Relaxed structures: amorphous Sn54In37Mg9 oxide

A learned potential made each cell by melting and quenching, and DFT then relaxed it at 0 K.

A cell of the glass, with its volume free (In14Mg3O64Sn20), relaxed in r2SCAN+rVV10:
101
Lattice="10.8868 0 0 0 10.8868 0 0 0 10.8868" pbc="T T T"
O 8.356 0.606 0.269
Sn 9.896 1.99 0.365
Sn 1.936 3.886 0.49
O 5.373 10.88 0.54
O 0.237 0.173 0.612
O 3.308 5.411 0.699
In 7.334 5.23 0.806
O 9.698 8.579 0.834
O 8.058 3.151 0.875
O 1.63 7.886 0.905
In 3.799 1.092 1.579
O 5.561 2.369 1.575
O 9.169 6.003 1.605
O 0.951 5.271 1.766
In 0.594 9.527 2.045
O 10.559 2.672 2.122
O 2.556 2.882 2.097
O 6.844 8.464 2.19
Sn 2.49 6.573 2.28
Mg 6.346 10.343 2.302
Mg 8.734 8.051 2.528
O 2.044 0.172 2.587
O 6.331 5.09 2.59
O 4.143 7.574 2.748
Sn 6.969 2.95 2.871
Sn 10.231 4.803 2.903
O 7.664 0.945 3.239
Sn 1.191 1.908 3.249
O 9.767 9.646 3.22
O 4.653 10.856 3.208
Sn 6.007 7.076 3.448
O 1.608 8.197 3.492
O 8.595 3.86 3.717
O 7.936 7.05 4.028
In 3.478 9.181 4.149
O 2.351 5.657 4.151
O 10.415 6.38 4.197
O 5.611 2.862 4.318
O 0.325 3.657 4.413
Sn 9.109 0.156 4.469
O 0.171 0.897 4.648
O 2.606 2.297 4.733
O 5.495 8.748 4.765
In 4.533 1.191 4.902
O 5.469 6.22 5.204
Sn 1.182 7.062 5.25
Sn 2.08 4.131 5.536
O 3.07 10.702 5.543
In 9.356 3.584 5.639
O 8.442 9.531 5.589
Sn 8.956 7.155 5.655
In 5.408 4.293 5.794
O 2.81 7.975 5.945
O 6.189 0.304 6.035
O 8.742 1.515 6.018
Sn 1.625 0.879 6.34
O 10.637 8.017 6.298
Sn 6.58 9.267 6.309
O 7.132 3.449 6.564
O 3.601 4.843 6.636
O 8.901 5.407 6.558
O 0.964 5.466 6.574
O 4.645 2.365 6.842
In 4.305 6.914 6.886
O 7.502 7.644 7.002
O 0.025 0.031 7.104
O 1.573 2.809 7.07
Sn 6.48 1.704 7.364
O 9.878 3.356 7.722
Mg 10.2 9.162 7.785
Sn 9.563 1.316 7.893
O 5.288 8.828 7.88
O 5.809 5.662 8.111
O 2.542 0.587 8.175
In 7.937 4.432 8.193
In 0.719 4.415 8.42
O 8.688 10.47 8.435
In 3.618 2.326 8.7
O 7.796 2.231 8.838
O 5.494 0.813 8.931
O 3.541 6.901 8.958
In 7.058 7.233 9.026
O 9.151 8.014 9.195
O 0.73 9.25 9.239
O 2.668 4.12 9.409
O 10.76 1.416 9.457
O 0.774 6.28 9.533
O 5.267 3.398 9.708
Sn 5.082 9.875 9.678
Sn 4.502 5.284 9.793
O 8.372 5.535 9.832
Sn 2.041 7.848 9.828
Sn 1.501 0.159 9.854
O 6.831 9.018 10.133
O 3.167 9.573 10.161
Sn 8.731 9.688 10.324
O 0.108 3.711 10.525
O 2.719 1.643 10.641
In 6.524 1.838 10.68
O 5.905 6.379 10.71
In 10.027 6.709 10.673

A cell of the glass, with its volume free (In14Mg3O64Sn20), relaxed in r2SCAN+rVV10:
101
Lattice="10.8239 0 0 0 10.8239 0 0 0 10.8239" pbc="T T T"
In 3.327 0.42 0.19
O 10.19 3.354 0.372
O 2.69 4.536 0.431
Mg 1.06 8.462 0.469
O 7.231 0.187 0.673
Sn 4.048 6.183 0.885
In 9.188 7.214 0.902
O 10.005 0.487 1.008
O 7.749 5.582 0.998
O 4.626 1.903 1.185
O 7.62 2.663 1.332
O 10.515 5.593 1.363
O 1.921 1.837 1.527
Sn 6.407 9.119 1.631
O 1.894 10.025 1.595
O 4.526 9.97 1.624
O 5.428 7.35 1.814
O 2.568 7.327 1.86
Sn 8.826 4.158 1.976
Sn 3.25 3.329 2.102
O 10.738 8.1 2.143
Sn 8.295 0.992 2.325
O 4.412 4.982 2.445
O 7.993 8.098 2.356
Sn 0.627 0.508 2.498
O 9.7 2.458 2.912
Sn 3.182 9.008 2.939
Mg 5.201 0.881 2.957
In 0.875 6.346 2.999
O 6.854 10.383 3.147
O 1.731 4.272 3.186
O 9.717 10.75 3.49
O 7.233 4.588 3.607
O 9.88 4.917 3.603
In 5.841 6.308 3.6
O 4.254 2.585 3.762
In 9.386 8.683 3.76
O 6.899 1.763 3.928
Sn 0.257 3.299 4.096
O 1.24 1.529 4.183
O 4.516 8.104 4.238
O 3.902 10.67 4.184
O 1.667 9.141 4.292
O 10.458 7.17 4.719
Sn 6.104 3.346 4.851
O 2.185 6.343 4.895
O 7.326 6.981 4.927
Mg 7.336 0.185 5.061
In 3.132 1.577 5.24
O 5.029 5.068 5.207
In 8.775 5.396 5.31
O 8.489 9.426 5.575
Sn 1.168 7.888 5.793
Sn 4.37 9.39 5.81
O 10.441 3.856 5.887
Sn 3.247 5.117 5.968
O 2.303 3.36 6.177
O 8.517 1.25 6.33
O 7.516 3.892 6.288
O 5.892 10.644 6.282
O 5.015 2.438 6.368
Sn 7.445 7.873 6.725
O 3.374 0.26 6.891
O 0.591 1.037 6.919
O 2.856 8.459 6.902
O 8.968 6.611 6.984
O 5.486 8.228 7.041
Sn 9.555 10.555 7.041
O 0.197 9.203 7.095
Sn 0.632 2.987 7.351
O 0.946 6.698 7.47
Sn 8.061 2.635 7.742
Sn 5.142 0.95 7.818
O 3.512 5.611 7.879
O 8.348 9.134 8.106
In 1.75 10.476 8.088
O 9.85 2.994 8.522
In 10.062 7.481 8.512
O 6.762 6.8 8.558
O 6.993 1.149 8.706
Sn 2.481 7.288 8.679
O 9.798 0.325 8.973
O 1.463 3.888 8.953
In 5.535 8.458 9.173
O 4.524 2.256 9.274
O 7.252 3.595 9.322
O 4.675 10.394 9.328
In 3.622 4.071 9.359
O 1.925 9.042 9.534
O 1.857 1.056 9.65
O 9.371 5.837 9.708
Sn 7.228 5.462 9.878
O 3.987 7.362 10.033
In 8.48 10.039 10.084
O 1.237 6.633 10.153
In 10.79 1.655 10.251
O 9.994 8.558 10.337
Sn 0.322 4.892 10.394
O 5.264 4.999 10.461
In 6.273 2.146 10.619
O 7.037 8.527 10.634

A cell of the glass, with its volume free (In14Mg4O65Sn20), relaxed in r2SCAN+rVV10:
103
Lattice="10.9048 0 0 0 10.9048 0 0 0 10.9048" pbc="T T T"
In 6.726 2.432 0.172
O 2.755 5.746 0.233
O 4.266 8.507 0.207
Sn 4.911 10.466 0.221
In 6.65 7.638 0.417
O 1.567 8.322 0.383
Sn 1.248 4.396 0.521
Sn 8.887 4.988 0.604
O 3.142 0.212 0.734
Sn 4.262 4.404 0.829
O 10.886 5.89 0.934
O 0.514 0.549 0.997
O 10.537 3.345 1.385
Sn 3.013 7.464 1.517
O 8.456 10.338 1.514
O 5.421 3.006 1.717
O 2.636 3.446 1.65
Mg 2.163 1.479 1.876
O 10.146 8.204 1.893
O 7.984 2.815 2.003
O 4.608 6.06 1.98
O 5.468 10.631 2.13
In 10.319 10.262 2.447
O 8.734 5.399 2.549
O 6.67 7.881 2.45
Sn 10.495 6.451 2.903
O 1.671 6.831 2.946
O 3.248 8.884 3.001
Sn 7.168 9.795 2.952
Sn 9.611 3.124 3.191
O 10.463 1.336 3.529
Sn 6.531 2.589 3.49
In 5.899 6.239 3.636
O 0.051 4.547 3.696
O 7.452 0.783 3.789
O 2.482 0.91 3.801
Sn 4.127 10.588 3.882
O 0.651 9.837 4.084
O 4.917 1.645 4.193
O 8.596 9.301 4.343
O 6.051 4.314 4.473
Sn 1.842 8.222 4.461
O 10.57 7.395 4.594
O 5.795 9.68 4.617
O 8.306 3.175 4.718
O 2.807 4.478 4.991
O 4.426 6.785 5.043
Sn 0.404 0.62 5.227
In 3.27 2.466 5.218
O 7.339 6.541 5.238
O 3.244 9.359 5.525
In 0.739 4.713 5.592
In 7.604 10.799 5.664
Sn 8.928 7.752 5.763
O 1.166 2.359 5.899
O 1.824 6.767 5.889
Sn 7.642 4.588 6.056
O 9.586 5.591 6.207
In 5.498 8.144 6.17
O 9.52 0.56 6.285
Sn 3.615 5.499 6.537
O 4.022 0.914 6.553
O 7.36 8.884 6.752
O 1.085 10.492 6.789
O 10.214 8.361 7.128
O 6.78 1.014 7.309
O 3.448 3.447 7.328
O 6.157 3.82 7.335
O 8.814 3.38 7.431
Sn 3.008 10.31 7.371
O 5.207 6.382 7.542
O 0.679 4.437 7.634
In 1.059 7.386 7.749
Mg 10.348 10.135 7.939
Sn 8.693 1.508 8.031
In 4.976 2.114 8.049
O 4.799 9.268 7.955
In 1.57 2.519 8.102
O 7.87 5.806 8.064
Sn 9.76 5.051 8.247
O 2.738 6.196 8.249
Mg 6.652 10.008 8.368
O 10.668 1.34 8.648
O 8.52 10.471 8.551
O 2.234 8.899 8.684
O 2.603 0.711 8.891
Sn 6.197 5.103 8.914
In 3.98 7.579 9.149
O 10.766 6.59 9.222
O 5.588 1.021 9.888
O 4.886 3.734 9.888
O 9.88 4.116 10.013
O 10.449 9.589 10.018
O 8.409 1.569 10.204
O 1.448 2.932 10.165
O 5.453 6.434 10.195
O 6.638 9.521 10.391
In 1.631 10.307 10.39
Mg 8.526 10.394 10.479
In 10.445 1.988 10.65
O 7.201 4.427 10.649
Sn 10.528 7.764 10.85
O 8.574 6.924 10.866

A cell of the glass, with its volume free (In14Mg3O64Sn20), relaxed in r2SCAN+rVV10:
101
Lattice="10.8027 0 0 0 10.8027 0 0 0 10.8027" pbc="T T T"
O 4.389 4.89 0.144
O 4.053 10.448 0.088
O 1.577 0.11 0.246
Sn 5.709 0.865 0.223
O 9.728 6.279 0.38
O 0.954 8.041 0.418
In 9.672 8.384 0.521
O 0.401 4.166 0.605
O 6.771 6.454 0.572
Sn 9.32 3.534 0.763
Sn 0.96 6.107 0.827
O 9.527 10.273 1.202
Sn 3.219 3.503 1.328
O 10.322 1.895 1.469
O 5.999 9.196 1.61
O 4.089 1.674 1.659
O 7.723 4.279 1.734
Sn 2.923 0.025 1.822
O 2.65 5.37 2.003
O 3.008 8.785 2.013
O 6.713 1.044 2.068
Sn 7.601 6.325 2.397
O 8.579 8.051 2.406
In 7.876 10.119 2.545
O 4.84 3.873 2.639
O 1.779 2.996 2.792
O 0.493 6.436 2.856
O 5.681 6.736 2.99
O 1.33 10.664 3.042
Sn 4.842 8.657 3.131
Sn 0.181 1.513 3.317
In 5.595 2.027 3.494
O 10.082 3.375 3.638
Sn 4.178 5.525 3.555
O 4.14 10.639 3.566
Sn 0.893 4.66 3.746
In 1.45 8.465 3.664
O 9.282 0.476 3.845
O 8.271 5.653 4.135
O 3.463 7.397 4.124
O 6.511 9.174 4.248
O 2.565 5.005 4.842
O 1.358 1.676 5.026
O 4.263 2.1 5.115
In 8.589 3.779 5.088
O 10.698 8.347 5.062
O 7.085 2.042 5.2
O 5.166 4.928 5.227
Sn 3.12 0.427 5.288
O 10.59 5.239 5.464
In 9.176 7.041 5.462
O 2.307 9.456 5.523
In 8.811 0.58 5.83
Mg 3.241 6.91 6.031
Sn 6.375 8.773 6.207
In 3.487 3.669 6.31
O 5.079 10.609 6.279
O 7.196 6.943 6.357
O 9.705 2.506 6.499
O 8.226 9.523 6.624
O 4.624 8 6.667
O 10.659 0.047 6.765
Sn 0.764 1.823 6.993
O 7.852 4.416 6.977
Sn 6.046 5.329 6.984
In 0.766 9.022 7.02
Sn 5.787 1.525 7.071
O 2.756 1.334 7.164
O 1.742 7.148 7.181
O 1.623 3.771 7.326
Sn 0.57 5.574 7.286
O 3.87 5.535 7.404
O 5.276 3.366 7.478
O 9.911 7.052 7.527
O 7.665 1.088 7.788
In 4.219 9.476 8.107
In 8.686 3.015 8.341
O 6.275 9.071 8.324
O 10.321 4.557 8.644
O 2.252 9.725 8.632
Sn 8.081 9.957 8.702
O 4.878 0.764 8.801
O 0.671 1.782 9.046
O 5.962 5.77 8.977
In 8.913 6.218 9.182
Sn 3.843 5.969 9.342
O 9.986 10.014 9.296
In 2.772 1.006 9.374
Mg 1.159 3.727 9.553
O 8.2 8.101 9.739
O 1.899 5.672 9.765
O 8.158 4.418 9.908
O 4.117 7.884 9.855
O 9.045 2.06 10.158
O 2.74 2.866 10.324
O 6.133 2.66 10.414
O 7.113 10.401 10.425
In 6.161 8.306 10.514
Mg 2.494 8.965 10.531
Sn 10.457 0.656 10.628
Sn 6.346 4.566 10.764

A cell of the glass, with its volume free (In12Mg4O62Sn20), relaxed in r2SCAN+rVV10:
98
Lattice="10.7764 0 0 0 10.7764 0 0 0 10.7764" pbc="T T T"
Sn 2.997 1.64 0.04
O 4.733 5.559 0.206
Sn 8.197 8.487 0.225
O 6.86 3.551 0.411
Sn 8.541 2.04 0.491
O 6.981 6.79 0.523
O 4.64 0.484 0.638
O 1.664 3.027 0.59
In 1.093 7.266 0.672
O 4.174 3.091 0.866
O 9.945 3.361 1.136
Mg 2.941 4.662 1.054
O 1.851 0.386 1.21
O 9.951 8.184 1.164
O 9.767 0.517 1.301
Sn 6.604 5.159 1.64
In 3.38 9.864 1.875
O 7.302 1.369 1.955
Sn 5.486 2.025 1.952
O 7.574 9.22 1.989
O 0.302 6.172 2.343
O 1.657 8.475 2.303
O 8.322 5.036 2.641
In 0.492 1.209 2.677
Sn 10.219 4.446 2.783
O 3.13 5.561 2.782
Mg 8.442 0.019 2.859
O 5.68 3.771 2.945
O 4.374 8.503 2.987
O 4.314 0.916 3.099
Sn 10.234 7.921 3.167
O 6.045 6.224 3.345
O 0.898 3.213 3.489
In 6.372 8.344 3.489
O 9.448 1.616 3.679
In 2.733 7.404 3.778
O 9.943 9.746 3.95
O 1.769 0.285 4.071
Sn 4.486 4.936 4.117
O 8.445 7.545 4.226
O 10.023 5.234 4.613
O 6.885 10.152 4.587
O 3.433 3.305 4.74
In 7.829 5.511 4.715
O 0.835 7.704 4.803
Sn 3.537 1.146 4.899
O 7.717 3.387 5.004
O 3.768 6.437 5.315
Sn 1.48 3.436 5.447
Sn 9.215 2.084 5.543
O 3.814 10.037 5.502
In 0.793 9.945 5.551
In 8.459 9.316 5.689
O 5.851 4.957 5.765
O 5.958 8.001 5.979
O 5.218 1.532 6.16
O 1.618 5.244 6.214
Sn 10.66 6.317 6.166
O 2.146 1.684 6.266
Sn 5.608 10.022 6.338
O 9.856 0.226 6.384
O 10.56 3.166 6.407
Sn 6.427 3.104 6.528
O 8.702 5.779 6.725
O 9.856 8.212 6.66
O 7.925 1.9 7.047
Sn 4.98 6.506 6.955
O 7.307 10.034 7.406
O 1.364 9.292 7.462
O 4.193 4.819 7.945
Mg 2.691 1.892 8.053
O 0.487 6.557 8.104
O 4.526 10.102 8.152
In 8.814 0.599 8.334
O 6.838 4.012 8.287
In 2.27 5.489 8.358
O 3.678 7.391 8.408
Sn 10.498 8.373 8.543
O 1.662 3.466 8.617
Sn 8.125 5.638 8.604
O 6.291 6.609 8.573
Sn 2.821 9.277 8.874
O 4.332 2.05 9.177
O 2.125 0.462 9.36
O 8.937 7.331 9.427
In 5.707 0.154 9.624
O 9.358 4.522 9.606
O 9.521 9.834 9.577
In 5.249 3.896 9.653
O 7.435 1.174 9.836
O 10.097 1.78 9.752
Sn 0.26 3.611 10.035
O 1.131 8.758 9.989
O 6.459 9.033 10.112
Sn 5.241 7.39 10.177
O 1.669 5.534 10.494
Mg 0.282 10.762 10.594
O 3.718 8.666 10.714

A cell of the glass, with its volume free (In14Mg3O64Sn20), relaxed in r2SCAN+rVV10:
101
Lattice="10.9842 0 0 0 10.9842 0 0 0 10.9842" pbc="T T T"
In 0.991 3.086 0.038
O 6.681 7.78 0.02
O 4.978 2.776 0.073
Sn 4.103 1.002 0.198
O 2.156 1.4 0.251
Sn 3.529 7.929 0.328
O 8.101 5.72 0.38
O 8.357 9.602 0.372
O 5.781 10.834 0.669
O 10.7 1.304 0.932
O 10.203 4.053 0.916
Sn 8.547 7.673 0.917
O 3.154 10.128 0.89
Sn 1.159 10.842 1.148
O 7.681 2.316 1.184
Mg 0.563 6.919 1.388
O 2.202 4.131 1.451
O 5.591 5.215 1.456
O 2.379 7.256 1.825
In 4.228 3.607 1.938
O 4.78 8.207 2.004
O 4.585 1.296 2.265
Sn 8.919 3.367 2.345
O 10.01 7.82 2.282
Sn 4.78 10.173 2.365
Mg 6.666 1.348 2.601
O 1.218 9.684 2.696
O 0.175 5.643 2.883
O 7.613 7.516 2.955
Sn 1.261 4.024 3.251
O 8.246 5.007 3.342
In 6.207 5.937 3.284
O 6.503 10.504 3.363
O 2.586 2.552 3.497
O 10.557 2.908 3.485
In 3.196 7.894 3.646
O 9.671 10.685 3.567
O 5.058 4.132 3.795
Sn 9.583 6.455 3.797
O 7.913 2.24 3.909
In 8.122 9.332 3.926
O 3.824 9.971 4.093
O 2.312 5.275 4.47
Sn 0.287 9.673 4.453
O 4.754 6.769 4.672
In 9.781 1.417 4.822
O 1.347 0.422 4.98
Sn 3.145 1.364 4.988
O 1.567 8.169 4.956
O 9.691 8.159 4.975
O 5.149 1.218 5.188
Mg 5.454 10.297 5.236
Sn 4.066 4.904 5.457
O 10.334 5.757 5.611
In 6.665 2.564 5.786
O 7.178 9.46 5.815
In 1.368 6.389 6.011
O 10.297 10.429 6.117
O 3.391 3.102 6.176
O 5.853 4.522 6.226
O 7.633 6.767 6.323
O 8.259 1.231 6.505
O 10.926 2.318 6.49
O 8.274 3.793 6.722
O 4.581 9.131 6.659
O 2.968 0.753 7.047
Sn 9.558 7.076 6.987
Sn 6.187 8.059 7.028
O 3.072 5.826 7.073
In 0.828 0.441 7.189
In 8.558 10.367 7.419
Sn 7.103 5.13 7.647
Sn 9.397 2.487 7.737
O 0.456 6.939 7.813
O 5.956 2.354 7.916
Sn 3.983 2.321 8.012
O 9.575 8.691 8.245
O 1.507 9.714 8.24
In 3.553 9.892 8.27
O 5.909 6.614 8.372
O 6.961 9.344 8.357
O 8.872 5.843 8.476
O 10.112 0.723 8.603
In 2.516 5.495 9.103
O 4.255 0.652 9.248
O 2.844 3.404 9.184
Sn 0.349 8.401 9.296
O 6.583 4.415 9.469
O 9.018 3.166 9.561
O 7.575 0.527 9.68
O 0.583 4.631 9.673
O 4.583 8.95 9.857
In 6.88 2.463 10.101
O 1.961 7.475 10.052
Sn 9.658 5.09 10.19
Sn 6.566 9.681 10.248
O 4.066 6.137 10.459
In 9.443 0.303 10.629
Sn 6.047 5.913 10.62
O 10.285 7.083 10.702
O 0.139 9.824 10.739
